Relaxed structures: InSbTe3

Sheets with different numbers of (001) layers were taken from layered InSbTe3, stacked as in the bulk. Indices refer to the conventional cell of the ordered crystal (Pnma). Each sheet stands free in vacuum, and its atoms and in-plane lattice relaxed.

InSbTe3 (Pnma), relaxed in r2SCAN+D3(BJ):
{"group": "Pnma", "cell": {"a": 10.894, "b": 4.401, "c": 14.582}, "sites": [["In", "4c", 0.0986, 0.25, 0.9253], ["Sb", "4c", 0.0309, 0.25, 0.3775], ["Te", "4c", 0.0596, 0.25, 0.1177], ["Te", "4c", 0.1462, 0.25, 0.548], ["Te", "4c", 0.2082, 0.75, 0.306]]}

InSbTe3 (Pnma), relaxed in rVV10:
{"group": "Pnma", "cell": {"a": 11.051, "b": 4.499, "c": 14.557}, "sites": [["In", "4c", 0.0918, 0.25, 0.9195], ["Sb", "4c", 0.0331, 0.25, 0.3769], ["Te", "4c", 0.069, 0.25, 0.1185], ["Te", "4c", 0.1473, 0.25, 0.5533], ["Te", "4c", 0.2107, 0.75, 0.3011]]}

A sheet of InSbTe3 (Pnma), 1 layer, relaxed in r2SCAN+D3(BJ):
10
Lattice="4.4033 0 0 0 10.7978 0 0 0 18.7527" pbc="T T F"
Te 3.302 7.606 6.509
Sb 1.101 5.738 7.592
Te 1.101 0.7 7.682
In 3.302 9.745 8.241
Te 3.302 3.786 8.721
Te 1.101 7.012 10.031
In 1.101 1.052 10.511
Te 3.302 10.097 11.071
Sb 3.302 5.06 11.161
Te 1.101 3.192 12.244

A sheet of InSbTe3 (Pnma), 1 layer, relaxed in rVV10:
10
Lattice="4.4817 0 0 0 10.9335 0 0 0 18.7527" pbc="T T F"
Te 3.361 7.733 6.436
Sb 1.12 5.872 7.604
Te 1.12 0.836 7.7
In 3.361 9.957 8.137
Te 3.361 3.814 8.629
Te 1.12 7.119 10.124
In 1.12 0.977 10.616
Sb 3.361 5.061 11.148
Te 3.361 10.098 11.053
Te 1.12 3.2 12.317

A sheet of InSbTe3 (Pnma), 2 layers, relaxed in r2SCAN+D3(BJ):
20
Lattice="4.3639 0 0 0 10.4931 0 0 0 25.9051" pbc="T T F"
Te 3.273 7.177 6.489
Te 1.091 0.723 7.177
Sb 1.091 5.465 7.731
In 3.273 9.549 7.904
Te 3.273 3.563 9.015
In 1.091 1.339 10.063
Te 1.091 6.777 10.179
Te 3.273 10.015 10.674
Sb 3.273 4.917 11.467
Te 1.091 2.941 12.384
Te 1.091 8.187 13.521
Sb 3.273 10.164 14.438
Te 3.273 4.768 15.231
Te 1.091 1.53 15.726
In 1.091 6.586 15.842
Te 3.273 8.809 16.89
In 3.273 4.303 18.002
Sb 1.091 0.219 18.174
Te 1.091 5.969 18.728
Te 3.273 1.931 19.416

A sheet of InSbTe3 (Pnma), 2 layers, relaxed in rVV10:
20
Lattice="4.4711 0 0 0 10.7033 0 0 0 25.9051" pbc="T T F"
Te 3.353 7.367 6.414
Te 1.118 0.849 7.251
Sb 1.118 5.598 7.708
In 3.353 9.78 7.82
Te 3.353 3.676 8.923
In 1.118 1.194 10.19
Te 1.118 6.948 10.222
Te 3.353 10.061 10.701
Sb 3.353 5.046 11.423
Te 1.118 2.997 12.377
Te 1.118 8.349 13.528
Sb 3.353 10.398 14.482
Te 3.353 4.709 15.204
Te 1.118 1.596 15.683
In 1.118 6.545 15.715
Te 3.353 9.028 16.982
In 3.353 4.429 18.085
Sb 1.118 0.247 18.197
Te 1.118 6.2 18.654
Te 3.353 2.016 19.491

A sheet of InSbTe3 (Pnma), 3 layers, relaxed in r2SCAN+D3(BJ):
30
Lattice="4.3479 0 0 0 10.4434 0 0 0 33.0575" pbc="T T F"
Te 3.261 6.582 6.416
Te 1.087 0.225 6.878
In 3.261 9.058 7.655
Sb 1.087 4.997 7.775
Te 3.261 2.938 8.883
In 1.087 0.869 9.851
Te 1.087 6.232 10.244
Te 3.261 9.456 10.426
Sb 3.261 4.225 11.414
Te 1.087 2.31 12.354
Te 1.087 8.482 13.509
Sb 3.261 10.242 14.58
Te 3.261 5.014 14.742
In 1.087 6.701 15.732
Te 1.087 1.663 16.069
Te 3.261 8.78 16.988
In 3.261 3.743 17.325
Te 1.087 5.429 18.316
Sb 1.087 0.202 18.477
Te 3.261 1.962 19.548
Te 3.261 8.134 20.704
Sb 1.087 6.218 21.643
Te 1.087 0.988 22.632
Te 3.261 4.212 22.814
In 3.261 9.575 23.207
Te 1.087 7.505 24.174
Sb 3.261 5.447 25.283
In 1.087 1.385 25.403
Te 3.261 10.219 26.179
Te 1.087 3.861 26.641

A sheet of InSbTe3 (Pnma), 3 layers, relaxed in rVV10:
30
Lattice="4.4513 0 0 0 10.5765 0 0 0 33.0575" pbc="T T F"
Te 3.338 6.655 6.314
Te 1.113 0.298 6.871
In 3.338 9.178 7.54
Sb 1.113 5.066 7.764
Te 3.338 2.98 8.797
In 1.113 0.77 9.896
Te 1.113 6.352 10.301
Te 3.338 9.451 10.4
Sb 3.338 4.297 11.378
Te 1.113 2.323 12.366
Te 1.113 8.61 13.435
Sb 3.338 10.422 14.574
Te 3.338 5.005 14.717
In 1.113 6.749 15.634
Te 1.113 1.688 16.042
Te 3.338 8.888 17.015
In 3.338 3.827 17.424
Te 1.113 5.571 18.34
Sb 1.113 0.155 18.484
Te 3.338 1.966 19.622
Te 3.338 8.254 20.691
Sb 1.113 6.28 21.679
Te 1.113 1.126 22.657
Te 3.338 4.225 22.756
In 3.338 9.807 23.161
Te 1.113 7.597 24.261
Sb 3.338 5.51 25.294
In 1.113 1.398 25.517
Te 3.338 10.279 26.187
Te 1.113 3.922 26.743

A sheet of InSbTe3 (Pnma), 4 layers, relaxed in r2SCAN+D3(BJ):
40
Lattice="4.3569 0 0 0 10.5305 0 0 0 40.2099" pbc="T T F"
Te 3.268 6.622 6.292
Te 1.089 0.169 6.749
In 3.268 9.096 7.539
Sb 1.089 5.037 7.649
Te 3.268 2.918 8.659
In 1.089 0.835 9.702
Te 1.089 6.273 10.115
Te 3.268 9.516 10.306
Sb 3.268 4.225 11.179
Te 1.089 2.338 12.17
Te 1.089 9.169 13.607
Te 3.268 5.229 14.382
Sb 3.268 0.373 14.794
In 1.089 6.894 15.163
Te 1.089 2.254 16.107
In 3.268 4.404 17.246
Te 3.268 9.545 17.237
Te 1.089 6.231 17.884
Sb 1.089 0.854 18.545
Te 3.268 2.793 19.545
Te 3.268 8.058 20.665
Sb 1.089 6.119 21.665
Te 1.089 0.965 22.326
Te 3.268 4.28 22.973
In 3.268 9.669 22.963
Te 1.089 7.519 24.102
In 1.089 1.629 25.047
Sb 3.268 5.638 25.416
Te 3.268 10.495 25.827
Te 1.089 3.903 26.603
Te 1.089 7.604 28.04
Sb 3.268 9.49 29.031
Te 3.268 4.251 29.904
Te 1.089 1.007 30.095
In 1.089 6.1 30.508
Te 3.268 8.183 31.551
Sb 1.089 10.302 32.56
In 3.268 3.831 32.671
Te 1.089 5.434 33.461
Te 3.268 1.357 33.918

A sheet of InSbTe3 (Pnma), 4 layers, relaxed in rVV10:
40
Lattice="4.4691 0 0 0 10.6804 0 0 0 40.2099" pbc="T T F"
Te 3.352 6.743 6.195
Te 1.117 0.296 6.825
In 3.352 9.25 7.443
Sb 1.117 5.131 7.643
Te 3.352 3.015 8.564
In 1.117 0.665 9.816
Te 1.117 6.408 10.189
Te 3.352 9.476 10.31
Sb 3.352 4.322 11.135
Te 1.117 2.358 12.165
Te 1.117 9.285 13.513
Te 3.352 5.188 14.403
Sb 3.352 0.397 14.762
In 1.117 6.943 15.037
Te 1.117 2.261 16.038
Te 3.352 9.644 17.257
In 3.352 4.622 17.375
Te 1.117 6.48 17.886
Sb 1.117 0.816 18.512
Te 3.352 2.824 19.565
Te 3.352 8.164 20.645
Sb 1.117 6.156 21.698
Te 1.117 1.14 22.324
In 3.352 9.962 22.835
Te 3.352 4.304 22.953
Te 1.117 7.602 24.172
In 1.117 1.603 25.173
Sb 3.352 5.738 25.447
Te 3.352 10.528 25.807
Te 1.117 3.945 26.697
Te 1.117 7.698 28.044
Sb 3.352 9.662 29.075
Te 3.352 4.135 29.899
Te 1.117 1.067 30.021
In 1.117 6.005 30.394
Te 3.352 8.355 31.646
Sb 1.117 10.471 32.567
In 3.352 3.91 32.767
Te 1.117 5.636 33.385
Te 3.352 1.403 34.015
